Relaxed structures: Fm-3m KI(110) on Pnma Sb2Se3(100)

4 cells of KI(110) on 3 of Sb2Se3(100), with [1-11] along [010]; the film is strained by +1.6% and −1.4% in the plane and +0.3% along its normal. The learned potential PET-MAD placed the film on the substrate, for up to three pairs of terminations. DFT then relaxed up to 6 Å on each side of the interface, with the rest of the substrate held and the rest of the film rigid, and the same atoms of each slab alone.

The interface (32 I, 32 K, 48 Sb and 72 Se atoms), relaxed in r2SCAN+rVV10:
184
Lattice="-11.9745 0 0 -3.9915 -11.6356 0 0 0 57.6" pbc="T T F"
Se -14.972 -9.415 7.284
Se -10.981 -9.415 7.284
Se -6.989 -9.415 7.284
Se -12.978 -6.355 8.102
Se -8.986 -6.355 8.102
Se -4.995 -6.355 8.102
Sb -12.98 -11.11 8.157
Sb -8.989 -11.11 8.157
Sb -4.997 -11.11 8.157
Sb -10.982 -7.593 9.346
Sb -6.991 -7.593 9.346
Sb -2.999 -7.593 9.346
Se -10.977 -1.552 9.281
Se -6.986 -1.552 9.281
Se -2.994 -1.552 9.281
Sb -12.978 -3.757 10.263
Sb -8.986 -3.757 10.263
Sb -4.995 -3.757 10.263
Se -12.974 -10.143 10.535
Se -8.983 -10.143 10.535
Se -4.991 -10.143 10.535
Se -10.981 -5.22 11.366
Se -6.989 -5.22 11.366
Se -2.998 -5.22 11.366
Sb -10.982 -0.424 11.609
Sb -6.99 -0.424 11.609
Sb -2.999 -0.424 11.609
Se -8.981 -2.251 12.434
Se -4.989 -2.251 12.434
Se -0.998 -2.251 12.434
Se -10.977 -8.068 13.389
Se -6.985 -8.068 13.389
Se -2.994 -8.068 13.389
Sb -12.972 -6.258 14.168
Sb -8.981 -6.258 14.168
Sb -4.989 -6.258 14.168
Se -12.972 -11.002 14.38
Se -8.981 -11.002 14.38
Se -4.989 -11.002 14.38
Se -10.977 -4.331 15.27
Se -6.985 -4.331 15.27
Se -2.994 -4.331 15.27
Sb -14.968 -9.64 15.55
Sb -10.977 -9.64 15.55
Sb -6.985 -9.64 15.55
Sb -8.981 -1.996 16.269
Sb -4.989 -1.996 16.269
Sb -0.998 -1.996 16.269
Se -12.972 -7.304 16.55
Se -8.981 -7.304 16.55
Se -4.989 -7.304 16.55
Se -10.977 -0.633 17.439
Se -6.985 -0.633 17.439
Se -2.994 -0.633 17.439
Sb -10.977 -5.378 17.651
Sb -6.985 -5.378 17.651
Sb -2.994 -5.378 17.651
Se -12.972 -3.567 18.431
Se -8.981 -3.567 18.431
Se -4.989 -3.567 18.431
Se -14.968 -9.385 19.385
Se -10.977 -9.385 19.385
Se -6.985 -9.385 19.385
Sb -12.972 -11.196 20.164
Sb -8.981 -11.196 20.164
Sb -4.989 -11.196 20.164
Se -12.972 -6.451 20.377
Se -8.981 -6.451 20.377
Se -4.989 -6.451 20.377
Se -10.977 -1.487 21.266
Se -6.985 -1.487 21.266
Se -2.994 -1.487 21.266
Sb -10.977 -7.814 21.547
Sb -6.985 -7.814 21.547
Sb -2.994 -7.814 21.547
Sb -12.972 -3.822 22.266
Sb -8.981 -3.822 22.266
Sb -4.989 -3.822 22.266
Se -12.972 -10.149 22.546
Se -8.981 -10.149 22.546
Se -4.989 -10.149 22.546
Se -10.977 -5.184 23.436
Se -6.985 -5.184 23.436
Se -2.994 -5.184 23.436
Sb -10.977 -0.44 23.648
Sb -6.985 -0.44 23.648
Sb -2.994 -0.44 23.648
Se -8.981 -2.251 24.427
Se -4.989 -2.251 24.427
Se -0.998 -2.251 24.427
Se -6.946 -8.043 25.343
Se -2.963 -8.06 25.391
Se -10.98 -8.03 25.37
Sb -12.957 -6.219 26.157
Sb -8.943 -6.188 26.175
Sb -4.975 -6.206 26.207
Se -8.976 -10.93 26.333
Se -12.949 -11.03 26.444
Se -4.953 -11.024 26.436
Se -10.933 -4.33 27.244
Se -6.978 -4.335 27.301
Se -2.99 -4.313 27.266
Sb -14.956 -9.59 27.539
Sb -10.955 -9.577 27.515
Sb -6.965 -9.557 27.494
Sb -4.979 -1.804 28.234
Sb -0.955 -1.771 28.448
Se -4.983 -7.36 28.526
Se -12.953 -7.296 28.537
Se -8.937 -7.294 28.532
Sb -8.977 -1.783 28.476
Sb -10.982 -5.46 29.554
Se -6.91 -0.526 29.592
Se -3.015 -0.536 29.573
Sb -6.974 -5.306 29.717
Sb -3.026 -5.238 29.672
Se -10.968 -0.56 29.75
Se -4.98 -3.439 30.334
Se -12.965 -3.661 30.45
Se -8.946 -3.599 30.517
I -9.06 -7.287 32.623
I -12.765 -10.665 32.822
K -7.13 -10.329 32.891
K -6.857 -1.961 32.867
K -2.744 -7.941 33.073
I -4.758 -5.25 33.178
K -11.061 -4.26 33.179
I -1.082 -1.37 33.256
K -10.887 -9.024 35.282
I -4.99 -0.309 35.343
I -4.989 -9.064 35.413
K -7.041 -6.207 35.425
I -12.884 -6.148 35.395
K -2.969 -3.22 35.42
K -10.82 -0.247 35.445
I -8.845 -3.201 35.455
I -12.917 -10.494 37.904
K -6.929 -10.494 37.904
I -8.925 -7.585 37.904
K -2.938 -7.585 37.904
K -10.921 -4.676 37.904
I -4.934 -4.676 37.904
K -6.929 -1.767 37.904
I -0.942 -1.767 37.904
K -10.921 -9.04 40.39
I -4.934 -9.04 40.39
I -12.917 -6.131 40.39
K -6.929 -6.131 40.39
I -8.925 -3.222 40.39
K -2.938 -3.222 40.39
K -10.921 -0.313 40.39
I -4.934 -0.313 40.39
I -12.917 -10.494 42.876
K -6.929 -10.494 42.876
I -8.925 -7.585 42.876
K -2.938 -7.585 42.876
K -10.921 -4.676 42.876
I -4.934 -4.676 42.876
K -6.929 -1.767 42.876
I -0.942 -1.767 42.876
K -10.921 -9.04 45.362
I -4.934 -9.04 45.362
I -12.917 -6.131 45.362
K -6.929 -6.131 45.362
I -8.925 -3.222 45.362
K -2.938 -3.222 45.362
K -10.921 -0.313 45.362
I -4.934 -0.313 45.362
I -12.912 -10.497 47.844
I -8.921 -7.588 47.844
I -4.929 -4.679 47.844
I -0.938 -1.771 47.844
K -6.92 -10.497 47.886
K -2.929 -7.588 47.886
K -10.912 -4.679 47.886
K -6.92 -1.77 47.886
K -10.912 -9.049 50.201
K -6.921 -6.14 50.201
K -2.929 -3.231 50.201
K -10.912 -0.322 50.201
I -4.922 -9.042 50.313
I -12.905 -6.133 50.313
I -8.914 -3.225 50.313
I -4.922 -0.316 50.313

The strained slab of Fm-3m KI(110) alone (32 I and 32 K atoms), relaxed in r2SCAN+rVV10:
64
Lattice="-11.9745 0 0 -3.9915 -11.6356 0 0 0 30.72" pbc="T T F"
I -12.911 -10.493 6.681
I -8.919 -7.585 6.681
I -4.928 -4.676 6.681
I -0.936 -1.767 6.681
K -6.923 -10.497 6.793
K -2.931 -7.588 6.793
K -10.914 -4.679 6.793
K -6.923 -1.77 6.793
K -10.918 -9.039 9.107
I -4.932 -9.037 9.149
I -12.915 -6.128 9.149
K -6.927 -6.13 9.107
I -8.924 -3.219 9.149
K -2.935 -3.221 9.107
K -10.918 -0.312 9.107
I -4.932 -0.31 9.149
I -12.92 -10.489 11.63
K -6.933 -10.489 11.63
I -8.929 -7.58 11.63
K -2.941 -7.58 11.63
K -10.924 -4.671 11.63
I -4.937 -4.671 11.63
K -6.933 -1.762 11.63
I -0.946 -1.762 11.63
K -10.924 -9.035 14.116
I -4.937 -9.035 14.116
I -12.92 -6.126 14.116
K -6.933 -6.126 14.116
I -8.929 -3.217 14.116
K -2.941 -3.217 14.116
K -10.924 -0.308 14.116
I -4.937 -0.308 14.116
I -12.92 -10.489 16.602
K -6.933 -10.489 16.602
I -8.929 -7.58 16.602
K -2.941 -7.58 16.602
K -10.924 -4.671 16.602
I -4.937 -4.671 16.602
K -6.933 -1.762 16.602
I -0.946 -1.762 16.602
K -10.924 -9.035 19.088
I -4.937 -9.035 19.088
I -12.92 -6.126 19.088
K -6.933 -6.126 19.088
I -8.929 -3.217 19.088
K -2.941 -3.217 19.088
K -10.924 -0.308 19.088
I -4.937 -0.308 19.088
I -12.916 -10.492 21.57
K -6.924 -10.492 21.611
I -8.924 -7.583 21.57
K -2.932 -7.583 21.611
K -10.915 -4.674 21.611
I -4.933 -4.675 21.57
K -6.924 -1.765 21.611
I -0.941 -1.766 21.57
K -10.916 -9.044 23.926
K -6.925 -6.135 23.926
K -2.933 -3.226 23.926
K -10.916 -0.317 23.926
I -4.926 -9.037 24.039
I -12.909 -6.129 24.039
I -8.917 -3.22 24.039
I -4.926 -0.311 24.039
